Relaxed structures from a DFT study of these cases:
- the reaction C6H5* + H2 → C6H6 + H* at a full inhibitor layer of benzenethiol (bound by PhSH → C6H5* + S* + ½ H2; 2.0 per nm²) on bare Mo(110)
- H2 adsorbed on a full inhibitor layer of benzenethiol (bound by PhSH → C6H5* + S* + ½ H2; 2.0 per nm²) on bare Mo(110)

They can include metastable forms and reference structures, such as a clean host or a free molecule. Learned potentials proposed many of the starting structures, and made any amorphous part.

A slab (C18H17Mo88S3), relaxed in r2SCAN+rVV10 with the first 44 atoms held:
126
Lattice="12.9631 0 0 -6.1003 11.8623 0 0 0 25" pbc="T T F"
Mo 6.482 0 6
Mo 9.15 0.539 6
Mo 11.819 1.078 6
Mo 1.525 1.618 6
Mo 4.194 2.157 6
Mo 6.863 2.696 6
Mo 9.532 3.235 6
Mo -0.762 3.774 6
Mo 1.906 4.314 6
Mo 4.575 4.853 6
Mo 7.244 5.392 6
Mo -3.05 5.931 6
Mo -0.381 6.47 6
Mo 2.288 7.01 6
Mo 4.957 7.549 6
Mo 7.625 8.088 6
Mo -2.669 8.627 6
Mo 0 9.166 6
Mo 2.669 9.706 6
Mo 5.338 10.245 6
Mo -4.957 10.784 6
Mo -2.288 11.323 6
Mo 0 0 8.223
Mo 2.669 0.539 8.223
Mo 5.338 1.078 8.223
Mo 8.007 1.618 8.223
Mo 10.676 2.157 8.223
Mo 0.381 2.696 8.223
Mo 3.05 3.235 8.223
Mo 5.719 3.774 8.223
Mo 8.388 4.314 8.223
Mo -1.906 4.853 8.223
Mo 0.763 5.392 8.223
Mo 3.431 5.931 8.223
Mo 6.1 6.47 8.223
Mo 8.769 7.01 8.223
Mo -1.525 7.549 8.223
Mo 1.144 8.088 8.223
Mo 3.813 8.627 8.223
Mo 6.482 9.166 8.223
Mo -3.813 9.706 8.223
Mo -1.144 10.245 8.223
Mo 1.525 10.784 8.223
Mo 4.194 11.323 8.223
Mo 11.842 1.053 10.421
Mo 4.205 2.159 10.444
Mo 9.498 3.255 10.432
Mo 1.903 4.313 10.442
Mo 4.563 4.832 10.45
Mo 7.213 5.441 10.424
Mo 2.286 6.977 10.44
Mo 4.945 7.55 10.45
Mo -0.038 9.162 10.433
Mo 5.346 10.255 10.409
Mo -4.927 10.764 10.408
Mo -2.294 11.316 10.436
Mo 6.525 0.01 10.452
Mo 9.165 0.554 10.528
Mo 1.521 1.631 10.462
Mo 6.855 2.7 10.456
Mo -0.751 3.785 10.522
Mo -3.042 5.929 10.479
Mo -0.399 6.476 10.488
Mo 7.628 8.099 10.479
Mo -2.704 8.602 10.458
Mo 2.71 9.705 10.472
Mo -1.087 10.227 12.532
Mo -6.076 11.836 12.508
Mo 5.293 1.093 12.619
Mo 10.731 2.176 12.604
Mo 3.036 3.176 12.626
Mo 8.345 4.291 12.561
Mo 3.461 5.945 12.574
Mo 6.02 6.451 12.611
Mo 1.207 8.089 12.62
Mo 3.792 8.686 12.588
Mo 6.459 9.138 12.589
Mo 1.466 10.77 12.63
Mo 2.682 0.455 12.726
Mo 0.411 2.653 12.671
Mo 5.778 3.808 12.661
Mo -1.908 4.788 12.693
Mo -1.553 7.531 12.694
Mo 8.091 1.614 12.766
Mo 0.764 5.358 12.806
Mo 8.788 6.901 12.813
Mo -3.835 9.749 12.766
Mo 4.233 11.323 12.76
H -2.103 9.227 13.647
H 0.095 10.701 13.862
C 7.029 7.793 14.145
C 4.852 2.756 14.291
C -0.173 7.23 14.28
S 12.088 1.16 14.358
S 9.535 3.313 14.371
S 2.585 11.77 14.466
C 2.253 6.1 14.636
C 7.592 9.134 14.572
C 2.198 7.576 14.716
C 5.288 1.436 14.782
C 3.508 3.133 14.76
C -0.161 5.858 14.811
C 7.512 6.598 14.786
C 0.886 8.123 14.764
C 2.522 2.123 14.908
H 3.243 5.688 14.874
C -3.343 7.801 14.948
C -3.986 9.112 14.933
C 4.3 0.434 14.965
C 2.904 0.739 14.954
H 6.891 5.739 15.04
C 1.116 5.305 15.056
C 8.874 6.609 15.141
H 6.959 9.832 15.124
H 6.287 1.281 15.175
H -1.066 5.399 15.215
H 3.037 8.101 15.179
H 0.674 9.091 15.196
H 1.542 2.369 15.309
H 3.371 4.068 15.279
H -2.309 7.777 15.274
H -1.498 11.315 15.317
H 2.198 0.032 15.374
H 1.248 4.356 15.559
H 9.341 5.732 15.572
H -3.605 9.864 15.62

A slab (C18H17Mo88S3), relaxed in r2SCAN+rVV10 with the first 44 atoms held:
126
Lattice="12.9631 0 0 -6.1003 11.8623 0 0 0 25" pbc="T T F"
Mo 6.482 0 6
Mo 9.15 0.539 6
Mo 11.819 1.078 6
Mo 1.525 1.618 6
Mo 4.194 2.157 6
Mo 6.863 2.696 6
Mo 9.532 3.235 6
Mo -0.762 3.774 6
Mo 1.906 4.314 6
Mo 4.575 4.853 6
Mo 7.244 5.392 6
Mo -3.05 5.931 6
Mo -0.381 6.47 6
Mo 2.288 7.01 6
Mo 4.957 7.549 6
Mo 7.625 8.088 6
Mo -2.669 8.627 6
Mo 0 9.166 6
Mo 2.669 9.706 6
Mo 5.338 10.245 6
Mo -4.957 10.784 6
Mo -2.288 11.323 6
Mo 0 0 8.223
Mo 2.669 0.539 8.223
Mo 5.338 1.078 8.223
Mo 8.007 1.618 8.223
Mo 10.676 2.157 8.223
Mo 0.381 2.696 8.223
Mo 3.05 3.235 8.223
Mo 5.719 3.774 8.223
Mo 8.388 4.314 8.223
Mo -1.906 4.853 8.223
Mo 0.763 5.392 8.223
Mo 3.431 5.931 8.223
Mo 6.1 6.47 8.223
Mo 8.769 7.01 8.223
Mo -1.525 7.549 8.223
Mo 1.144 8.088 8.223
Mo 3.813 8.627 8.223
Mo 6.482 9.166 8.223
Mo -3.813 9.706 8.223
Mo -1.144 10.245 8.223
Mo 1.525 10.784 8.223
Mo 4.194 11.323 8.223
Mo 11.834 1.058 10.423
Mo 4.202 2.161 10.443
Mo 9.502 3.258 10.431
Mo 1.903 4.314 10.443
Mo 7.216 5.442 10.423
Mo 2.294 6.976 10.436
Mo -0.049 9.153 10.426
Mo 5.345 10.258 10.415
Mo -4.935 10.774 10.396
Mo 6.512 0 10.452
Mo 9.16 0.555 10.53
Mo 1.526 1.63 10.457
Mo 6.852 2.698 10.458
Mo -0.745 3.783 10.522
Mo 4.567 4.832 10.452
Mo -3.03 5.933 10.481
Mo -0.384 6.478 10.487
Mo 4.946 7.552 10.453
Mo 7.626 8.101 10.47
Mo -2.707 8.603 10.452
Mo 2.7 9.71 10.479
Mo -2.28 11.307 10.454
Mo -6.076 11.846 12.504
Mo 5.312 1.073 12.62
Mo 10.719 2.182 12.613
Mo 3.034 3.174 12.633
Mo 8.342 4.284 12.564
Mo 3.466 5.949 12.572
Mo 6.034 6.473 12.614
Mo 1.199 8.116 12.6
Mo 3.808 8.695 12.6
Mo 6.459 9.128 12.605
Mo -1.135 10.244 12.563
Mo 1.452 10.745 12.594
Mo 2.679 0.466 12.735
Mo 8.078 1.603 12.749
Mo 0.403 2.663 12.668
Mo 5.783 3.812 12.663
Mo -1.903 4.79 12.681
Mo -1.555 7.61 12.718
Mo -3.862 9.779 12.708
Mo 0.77 5.364 12.809
Mo 8.819 6.921 12.767
Mo 4.24 11.308 12.768
C 7.138 7.777 14.149
C 4.87 2.75 14.291
C -0.133 7.302 14.267
S 12.058 1.131 14.356
S 9.587 3.379 14.375
S 2.526 11.754 14.449
C 7.679 9.15 14.533
C 2.286 6.142 14.634
C 2.252 7.625 14.655
C 0.941 8.196 14.732
C 5.326 1.432 14.765
C 3.524 3.114 14.765
C -0.131 5.935 14.821
C 7.699 6.624 14.813
C -3.188 7.904 14.756
C -3.872 9.194 14.838
C 4.355 0.399 14.901
C 2.947 0.708 14.941
C 2.557 2.089 14.931
H 3.269 5.722 14.888
C 1.14 5.373 15.067
H 7.128 5.746 15.108
C 9.078 6.69 15.068
H -2.139 7.916 15.055
H 3.101 8.147 15.104
H 7.047 9.822 15.118
H 6.321 1.291 15.171
H -1.035 5.492 15.239
H 0.744 9.143 15.222
H 1.577 2.323 15.338
H 3.375 4.054 15.275
H -1.432 11.283 15.267
H -3.847 11.855 15.365
H 9.602 5.846 15.5
H 1.261 4.426 15.578
H -3.514 9.904 15.578
H 5.25 7.724 16.259
H 4.86 7.841 16.884

A slab (C18H15Mo88S3), relaxed in r2SCAN+rVV10 with the first 44 atoms held:
124
Lattice="12.9631 0 0 -6.1003 11.8623 0 0 0 25" pbc="T T F"
Mo 6.482 0 6
Mo 9.15 0.539 6
Mo 11.819 1.078 6
Mo 1.525 1.618 6
Mo 4.194 2.157 6
Mo 6.863 2.696 6
Mo 9.532 3.235 6
Mo -0.762 3.774 6
Mo 1.906 4.314 6
Mo 4.575 4.853 6
Mo 7.244 5.392 6
Mo -3.05 5.931 6
Mo -0.381 6.47 6
Mo 2.288 7.01 6
Mo 4.957 7.549 6
Mo 7.625 8.088 6
Mo -2.669 8.627 6
Mo 0 9.166 6
Mo 2.669 9.706 6
Mo 5.338 10.245 6
Mo -4.957 10.784 6
Mo -2.288 11.323 6
Mo 0 0 8.223
Mo 2.669 0.539 8.223
Mo 5.338 1.078 8.223
Mo 8.007 1.618 8.223
Mo 10.676 2.157 8.223
Mo 0.381 2.696 8.223
Mo 3.05 3.235 8.223
Mo 5.719 3.774 8.223
Mo 8.388 4.314 8.223
Mo -1.906 4.853 8.223
Mo 0.763 5.392 8.223
Mo 3.431 5.931 8.223
Mo 6.1 6.47 8.223
Mo 8.769 7.01 8.223
Mo -1.525 7.549 8.223
Mo 1.144 8.088 8.223
Mo 3.813 8.627 8.223
Mo 6.482 9.166 8.223
Mo -3.813 9.706 8.223
Mo -1.144 10.245 8.223
Mo 1.525 10.784 8.223
Mo 4.194 11.323 8.223
Mo 11.833 1.057 10.422
Mo 4.203 2.161 10.443
Mo 9.504 3.259 10.432
Mo 1.903 4.314 10.444
Mo 7.216 5.44 10.425
Mo 2.294 6.977 10.436
Mo -0.05 9.153 10.427
Mo 5.344 10.259 10.415
Mo -4.934 10.772 10.394
Mo 6.512 0 10.451
Mo 9.159 0.555 10.529
Mo 1.525 1.631 10.457
Mo 6.852 2.699 10.457
Mo -0.743 3.782 10.523
Mo 4.566 4.833 10.452
Mo -3.031 5.932 10.481
Mo -0.384 6.479 10.487
Mo 4.946 7.552 10.453
Mo 7.624 8.1 10.47
Mo -2.707 8.602 10.452
Mo 2.701 9.711 10.48
Mo -2.28 11.307 10.455
Mo -6.071 11.846 12.502
Mo 5.311 1.076 12.621
Mo 10.715 2.185 12.612
Mo 3.031 3.174 12.632
Mo 8.341 4.278 12.566
Mo 3.467 5.949 12.571
Mo 6.035 6.472 12.615
Mo 1.201 8.118 12.603
Mo 3.808 8.696 12.6
Mo 6.457 9.128 12.604
Mo -1.135 10.243 12.56
Mo 1.451 10.746 12.594
Mo 2.678 0.466 12.735
Mo 8.072 1.6 12.742
Mo 0.401 2.659 12.668
Mo 5.782 3.81 12.665
Mo -1.902 4.794 12.683
Mo -1.554 7.609 12.718
Mo -3.864 9.778 12.709
Mo 0.771 5.366 12.81
Mo 8.819 6.923 12.767
Mo 4.245 11.315 12.773
C 7.136 7.782 14.149
C 4.866 2.749 14.292
C -0.131 7.3 14.267
S 12.027 1.097 14.353
S 9.623 3.414 14.376
S 2.519 11.764 14.447
C 7.675 9.155 14.535
C 2.287 6.141 14.632
C 2.253 7.624 14.661
C 0.942 8.195 14.735
C 5.318 1.43 14.766
C 3.519 3.116 14.762
C -0.129 5.934 14.824
C 7.696 6.629 14.813
C -3.192 7.912 14.76
C -3.877 9.2 14.84
C 4.344 0.398 14.9
C 2.939 0.71 14.941
C 2.549 2.092 14.924
H 3.27 5.72 14.883
C 1.142 5.371 15.068
H 7.126 5.751 15.108
C 9.075 6.697 15.069
H -2.143 7.924 15.059
H 3.103 8.144 15.113
H 7.042 9.828 15.116
H 6.313 1.286 15.172
H -1.033 5.491 15.242
H 0.742 9.141 15.225
H 1.568 2.327 15.33
H 3.371 4.054 15.275
H -1.444 11.282 15.265
H -3.857 11.859 15.366
H 9.6 5.855 15.502
H 1.264 4.426 15.58
H -3.517 9.914 15.577

A slab (C12H11Mo88S3), relaxed in r2SCAN+rVV10 with the first 44 atoms held:
114
Lattice="12.9631 0 0 -6.1003 11.8623 0 0 0 25" pbc="T T F"
Mo 6.482 0 6
Mo 9.15 0.539 6
Mo 11.819 1.078 6
Mo 1.525 1.618 6
Mo 4.194 2.157 6
Mo 6.863 2.696 6
Mo 9.532 3.235 6
Mo -0.762 3.774 6
Mo 1.906 4.314 6
Mo 4.575 4.853 6
Mo 7.244 5.392 6
Mo -3.05 5.931 6
Mo -0.381 6.47 6
Mo 2.288 7.01 6
Mo 4.957 7.549 6
Mo 7.625 8.088 6
Mo -2.669 8.627 6
Mo 0 9.166 6
Mo 2.669 9.706 6
Mo 5.338 10.245 6
Mo -4.957 10.784 6
Mo -2.288 11.323 6
Mo 0 0 8.223
Mo 2.669 0.539 8.223
Mo 5.338 1.078 8.223
Mo 8.007 1.618 8.223
Mo 10.676 2.157 8.223
Mo 0.381 2.696 8.223
Mo 3.05 3.235 8.223
Mo 5.719 3.774 8.223
Mo 8.388 4.314 8.223
Mo -1.906 4.853 8.223
Mo 0.763 5.392 8.223
Mo 3.431 5.931 8.223
Mo 6.1 6.47 8.223
Mo 8.769 7.01 8.223
Mo -1.525 7.549 8.223
Mo 1.144 8.088 8.223
Mo 3.813 8.627 8.223
Mo 6.482 9.166 8.223
Mo -3.813 9.706 8.223
Mo -1.144 10.245 8.223
Mo 1.525 10.784 8.223
Mo 4.194 11.323 8.223
Mo 11.828 1.054 10.426
Mo 1.523 1.609 10.443
Mo 6.861 2.712 10.444
Mo 9.499 3.26 10.436
Mo 1.919 4.299 10.445
Mo 4.583 4.849 10.434
Mo 7.224 5.454 10.43
Mo 2.285 6.979 10.45
Mo -0.032 9.157 10.428
Mo 5.339 10.263 10.418
Mo -4.944 10.762 10.387
Mo 6.502 0.022 10.477
Mo 9.157 0.555 10.534
Mo 4.202 2.15 10.459
Mo -0.755 3.779 10.507
Mo -3.023 5.941 10.478
Mo -0.38 6.48 10.481
Mo 4.942 7.549 10.469
Mo 7.626 8.105 10.469
Mo -2.697 8.611 10.454
Mo 2.695 9.713 10.48
Mo -2.29 11.311 10.458
Mo 3.027 3.169 12.534
Mo -6.051 11.85 12.523
Mo 2.696 0.513 12.595
Mo 5.348 1.094 12.597
Mo 10.706 2.194 12.614
Mo 5.717 3.753 12.579
Mo 8.341 4.307 12.553
Mo 6.03 6.502 12.634
Mo 1.209 8.082 12.634
Mo 3.835 8.679 12.582
Mo 6.467 9.135 12.606
Mo -1.108 10.271 12.572
Mo 1.456 10.736 12.619
Mo 0.415 2.631 12.667
Mo -1.92 4.789 12.68
Mo 3.432 5.941 12.662
Mo -1.505 7.619 12.701
Mo -3.85 9.812 12.73
Mo 8.017 1.636 12.788
Mo 0.763 5.274 12.768
Mo 8.851 6.959 12.761
Mo 4.236 11.32 12.764
H 5.025 5.311 13.732
C -0.09 7.112 14.239
C 7.172 7.765 14.157
S 12.054 1.151 14.355
S 9.563 3.392 14.377
S 2.52 11.789 14.448
C 7.641 9.163 14.55
C -0.238 5.724 14.708
C 2.22 5.688 14.728
C 7.81 6.647 14.817
C 2.294 7.166 14.81
C 1.053 7.866 14.785
C -3.154 8.056 14.778
C -3.922 9.291 14.866
C 0.953 5.018 15.005
H -1.204 5.332 15.043
H 3.088 5.141 15.094
H 7.293 5.742 15.118
C 9.185 6.797 15.061
H -2.103 8.123 15.061
H 6.969 9.812 15.115
H 3.145 7.609 15.323
H 0.923 8.804 15.312
H 0.945 4.053 15.502
H 9.759 5.986 15.492
H -3.593 10.068 15.549

A slab (C12H11Mo88S3), relaxed in r2SCAN+rVV10 with the first 44 atoms held:
114
Lattice="12.9631 0 0 -6.1003 11.8623 0 0 0 25" pbc="T T F"
Mo 6.482 0 6
Mo 9.15 0.539 6
Mo 11.819 1.078 6
Mo 1.525 1.618 6
Mo 4.194 2.157 6
Mo 6.863 2.696 6
Mo 9.532 3.235 6
Mo -0.762 3.774 6
Mo 1.906 4.314 6
Mo 4.575 4.853 6
Mo 7.244 5.392 6
Mo -3.05 5.931 6
Mo -0.381 6.47 6
Mo 2.288 7.01 6
Mo 4.956 7.549 6
Mo 7.625 8.088 6
Mo -2.669 8.627 6
Mo 0 9.166 6
Mo 2.669 9.706 6
Mo 5.338 10.245 6
Mo -4.956 10.784 6
Mo -2.288 11.323 6
Mo 0 0 8.223
Mo 2.669 0.539 8.223
Mo 5.338 1.078 8.223
Mo 8.007 1.618 8.223
Mo 10.676 2.157 8.223
Mo 0.381 2.696 8.223
Mo 3.05 3.235 8.223
Mo 5.719 3.774 8.223
Mo 8.388 4.314 8.223
Mo -1.906 4.853 8.223
Mo 0.763 5.392 8.223
Mo 3.431 5.931 8.223
Mo 6.1 6.47 8.223
Mo 8.769 7.01 8.223
Mo -1.525 7.549 8.223
Mo 1.144 8.088 8.223
Mo 3.813 8.627 8.223
Mo 6.482 9.166 8.223
Mo -3.813 9.706 8.223
Mo -1.144 10.245 8.223
Mo 1.525 10.784 8.223
Mo 4.194 11.323 8.223
Mo 11.828 1.055 10.429
Mo 1.522 1.608 10.445
Mo 9.505 3.259 10.434
Mo 1.921 4.301 10.445
Mo 4.588 4.853 10.438
Mo 7.225 5.45 10.424
Mo -0.039 9.157 10.427
Mo 5.337 10.261 10.419
Mo -4.948 10.76 10.388
Mo 6.499 0.016 10.474
Mo 9.153 0.555 10.534
Mo 4.201 2.148 10.458
Mo 6.862 2.72 10.453
Mo -0.75 3.78 10.509
Mo -3.02 5.937 10.48
Mo -0.377 6.479 10.483
Mo 2.292 6.977 10.45
Mo 4.942 7.551 10.46
Mo 7.626 8.1 10.472
Mo -2.7 8.607 10.452
Mo 2.693 9.713 10.482
Mo -2.293 11.308 10.458
Mo -6.069 11.846 12.532
Mo 2.683 0.488 12.587
Mo 5.33 1.086 12.628
Mo 10.714 2.189 12.617
Mo 3.037 3.165 12.558
Mo 5.748 3.778 12.575
Mo 8.342 4.299 12.558
Mo 3.465 5.948 12.62
Mo 6.043 6.484 12.625
Mo 1.207 8.093 12.635
Mo 3.816 8.676 12.592
Mo 6.458 9.135 12.6
Mo -1.125 10.272 12.57
Mo 1.439 10.745 12.617
Mo 0.435 2.636 12.665
Mo -1.907 4.788 12.679
Mo -1.511 7.607 12.71
Mo -3.859 9.795 12.73
Mo 8.045 1.634 12.777
Mo 0.783 5.292 12.776
Mo 8.849 6.951 12.761
Mo 4.226 11.308 12.756
H 4.647 2.638 13.692
C 7.155 7.767 14.15
C -0.096 7.124 14.25
S 12.11 1.209 14.363
S 9.569 3.388 14.378
S 2.522 11.779 14.446
C 7.632 9.158 14.55
C 2.271 5.8 14.671
C 2.301 7.288 14.739
C -0.177 5.741 14.751
C 7.779 6.64 14.807
C 1.026 7.931 14.772
C -3.173 8.035 14.779
C -3.932 9.274 14.872
C 1.05 5.089 15.02
H 3.187 5.287 14.984
H -1.118 5.32 15.116
H 7.254 5.739 15.111
C 9.157 6.776 15.055
H -2.124 8.093 15.068
H 6.962 9.812 15.111
H 3.146 7.759 15.242
H 0.866 8.859 15.309
H 1.098 4.123 15.511
H 9.726 5.962 15.485
H -3.598 10.049 15.554

A slab (C18H15Mo88S3), relaxed in r2SCAN+rVV10 with the first 44 atoms held:
124
Lattice="12.9631 0 0 -6.1003 11.8623 0 0 0 25" pbc="T T F"
Mo 6.482 0 6
Mo 9.15 0.539 6
Mo 11.819 1.078 6
Mo 1.525 1.618 6
Mo 4.194 2.157 6
Mo 6.863 2.696 6
Mo 9.532 3.235 6
Mo -0.762 3.774 6
Mo 1.906 4.314 6
Mo 4.575 4.853 6
Mo 7.244 5.392 6
Mo -3.05 5.931 6
Mo -0.381 6.47 6
Mo 2.288 7.01 6
Mo 4.957 7.549 6
Mo 7.625 8.088 6
Mo -2.669 8.627 6
Mo 0 9.166 6
Mo 2.669 9.706 6
Mo 5.338 10.245 6
Mo -4.957 10.784 6
Mo -2.288 11.323 6
Mo 0 0 8.223
Mo 2.669 0.539 8.223
Mo 5.338 1.078 8.223
Mo 8.007 1.618 8.223
Mo 10.676 2.157 8.223
Mo 0.381 2.696 8.223
Mo 3.05 3.235 8.223
Mo 5.719 3.774 8.223
Mo 8.388 4.314 8.223
Mo -1.906 4.853 8.223
Mo 0.763 5.392 8.223
Mo 3.431 5.931 8.223
Mo 6.1 6.47 8.223
Mo 8.769 7.01 8.223
Mo -1.525 7.549 8.223
Mo 1.144 8.088 8.223
Mo 3.813 8.627 8.223
Mo 6.482 9.166 8.223
Mo -3.813 9.706 8.223
Mo -1.144 10.245 8.223
Mo 1.525 10.784 8.223
Mo 4.194 11.323 8.223
Mo 11.834 1.058 10.422
Mo 4.203 2.161 10.443
Mo 9.502 3.259 10.431
Mo 1.903 4.314 10.444
Mo 7.216 5.442 10.423
Mo 2.294 6.976 10.437
Mo -0.05 9.153 10.427
Mo 5.345 10.258 10.414
Mo -4.934 10.773 10.395
Mo 6.512 0 10.451
Mo 9.16 0.555 10.53
Mo 1.525 1.63 10.457
Mo 6.852 2.698 10.458
Mo -0.745 3.783 10.522
Mo 4.567 4.833 10.452
Mo -3.031 5.933 10.481
Mo -0.384 6.479 10.488
Mo 4.946 7.552 10.453
Mo 7.625 8.101 10.47
Mo -2.707 8.603 10.453
Mo 2.7 9.71 10.479
Mo -2.28 11.306 10.455
Mo -6.075 11.847 12.503
Mo 5.313 1.073 12.619
Mo 10.718 2.183 12.612
Mo 3.034 3.173 12.633
Mo 8.341 4.284 12.564
Mo 3.468 5.947 12.571
Mo 6.035 6.472 12.615
Mo 1.201 8.116 12.604
Mo 3.808 8.695 12.6
Mo 6.459 9.129 12.605
Mo -1.134 10.242 12.562
Mo 1.452 10.744 12.594
Mo 2.679 0.466 12.735
Mo 8.078 1.603 12.75
Mo 0.402 2.662 12.667
Mo 5.782 3.811 12.663
Mo -1.903 4.79 12.681
Mo -1.555 7.609 12.719
Mo -3.862 9.778 12.708
Mo 0.77 5.364 12.808
Mo 8.818 6.921 12.768
Mo 4.241 11.31 12.769
C 7.135 7.784 14.15
C 4.87 2.749 14.29
C -0.134 7.298 14.268
S 12.049 1.123 14.354
S 9.584 3.377 14.375
S 2.525 11.754 14.448
C 7.681 9.154 14.535
C 2.283 6.136 14.631
C 2.25 7.619 14.664
C 0.94 8.191 14.738
C 5.326 1.431 14.764
C 3.523 3.113 14.763
C -0.134 5.931 14.82
C 7.69 6.628 14.811
C -3.191 7.899 14.76
C -3.87 9.192 14.839
C 4.355 0.397 14.9
C 2.949 0.705 14.942
C 2.555 2.085 14.926
H 3.266 5.714 14.881
C 1.137 5.366 15.065
H 7.115 5.752 15.104
C 9.069 6.687 15.069
H -2.143 7.907 15.061
H 3.101 8.139 15.116
H 7.052 9.83 15.117
H 6.321 1.29 15.17
H -1.038 5.488 15.238
H 0.741 9.139 15.223
H 1.575 2.318 15.332
H 3.374 4.048 15.28
H -1.431 11.281 15.265
H -3.845 11.853 15.369
H 9.589 5.841 15.501
H 1.259 4.42 15.576
H -3.507 9.903 15.576

A slab (C12H11Mo88S3), relaxed in r2SCAN+rVV10 with the first 44 atoms held:
114
Lattice="12.9631 0 0 -6.1003 11.8623 0 0 0 25" pbc="T T F"
Mo 6.482 0 6
Mo 9.15 0.539 6
Mo 11.819 1.078 6
Mo 1.525 1.618 6
Mo 4.194 2.157 6
Mo 6.863 2.696 6
Mo 9.532 3.235 6
Mo -0.762 3.774 6
Mo 1.906 4.314 6
Mo 4.575 4.853 6
Mo 7.244 5.392 6
Mo -3.05 5.931 6
Mo -0.381 6.47 6
Mo 2.288 7.01 6
Mo 4.957 7.549 6
Mo 7.625 8.088 6
Mo -2.669 8.627 6
Mo 0 9.166 6
Mo 2.669 9.706 6
Mo 5.338 10.245 6
Mo -4.957 10.784 6
Mo -2.288 11.323 6
Mo 0 0 8.223
Mo 2.669 0.539 8.223
Mo 5.338 1.078 8.223
Mo 8.007 1.618 8.223
Mo 10.676 2.157 8.223
Mo 0.381 2.696 8.223
Mo 3.05 3.235 8.223
Mo 5.719 3.774 8.223
Mo 8.388 4.314 8.223
Mo -1.906 4.853 8.223
Mo 0.763 5.392 8.223
Mo 3.431 5.931 8.223
Mo 6.1 6.47 8.223
Mo 8.769 7.01 8.223
Mo -1.525 7.549 8.223
Mo 1.144 8.088 8.223
Mo 3.813 8.627 8.223
Mo 6.482 9.166 8.223
Mo -3.813 9.706 8.223
Mo -1.144 10.245 8.223
Mo 1.525 10.784 8.223
Mo 4.194 11.323 8.223
Mo 11.836 1.053 10.421
Mo 9.503 3.258 10.428
Mo 1.899 4.307 10.446
Mo 7.2 5.426 10.41
Mo 7.622 8.082 10.442
Mo -2.689 8.614 10.411
Mo -0.04 9.157 10.432
Mo 5.36 10.243 10.443
Mo -4.917 10.763 10.412
Mo -2.265 11.318 10.449
Mo 6.518 0.004 10.454
Mo 9.166 0.552 10.527
Mo 1.517 1.621 10.466
Mo 4.204 2.161 10.455
Mo 6.855 2.701 10.468
Mo -0.754 3.784 10.513
Mo 4.554 4.839 10.48
Mo 9.911 5.93 10.473
Mo -0.383 6.476 10.475
Mo 2.282 6.984 10.458
Mo 4.945 7.564 10.46
Mo 2.694 9.712 10.489
Mo -3.833 9.669 12.527
Mo 5.319 1.067 12.62
Mo 10.709 2.201 12.609
Mo 3.021 3.135 12.636
Mo 8.345 4.349 12.59
Mo 3.439 5.941 12.595
Mo 6.106 6.494 12.58
Mo 8.734 7.019 12.593
Mo -1.585 7.567 12.644
Mo 1.182 8.124 12.648
Mo 3.842 8.69 12.611
Mo 6.444 9.176 12.595
Mo -1.168 10.216 12.558
Mo 1.461 10.732 12.587
Mo -6.069 11.806 12.561
Mo 2.663 0.448 12.732
Mo 8.067 1.64 12.737
Mo 0.381 2.655 12.661
Mo 5.783 3.82 12.728
Mo -1.915 4.838 12.709
Mo 0.777 5.341 12.781
Mo 4.229 11.343 12.787
H 5.04 5.389 13.712
C 4.852 2.705 14.298
C -0.325 7.332 14.305
S 12.02 1.128 14.358
S 9.626 3.463 14.378
S 2.491 11.784 14.438
C -0.315 5.918 14.725
C 2.107 6.132 14.68
C 5.325 1.396 14.779
C 3.502 3.056 14.771
C 2.051 7.605 14.805
C 0.756 8.177 14.81
C 4.375 0.352 14.923
C 2.965 0.636 14.945
C 2.552 2.012 14.935
C 0.946 5.337 15.023
H 3.071 5.705 14.968
H -1.236 5.452 15.091
H 6.326 1.269 15.174
H 0.568 9.163 15.218
H 1.567 2.232 15.339
H 3.336 3.996 15.279
H 2.895 8.113 15.271
H -1.401 11.24 15.287
H -3.815 11.753 15.344
H 1.042 4.384 15.529
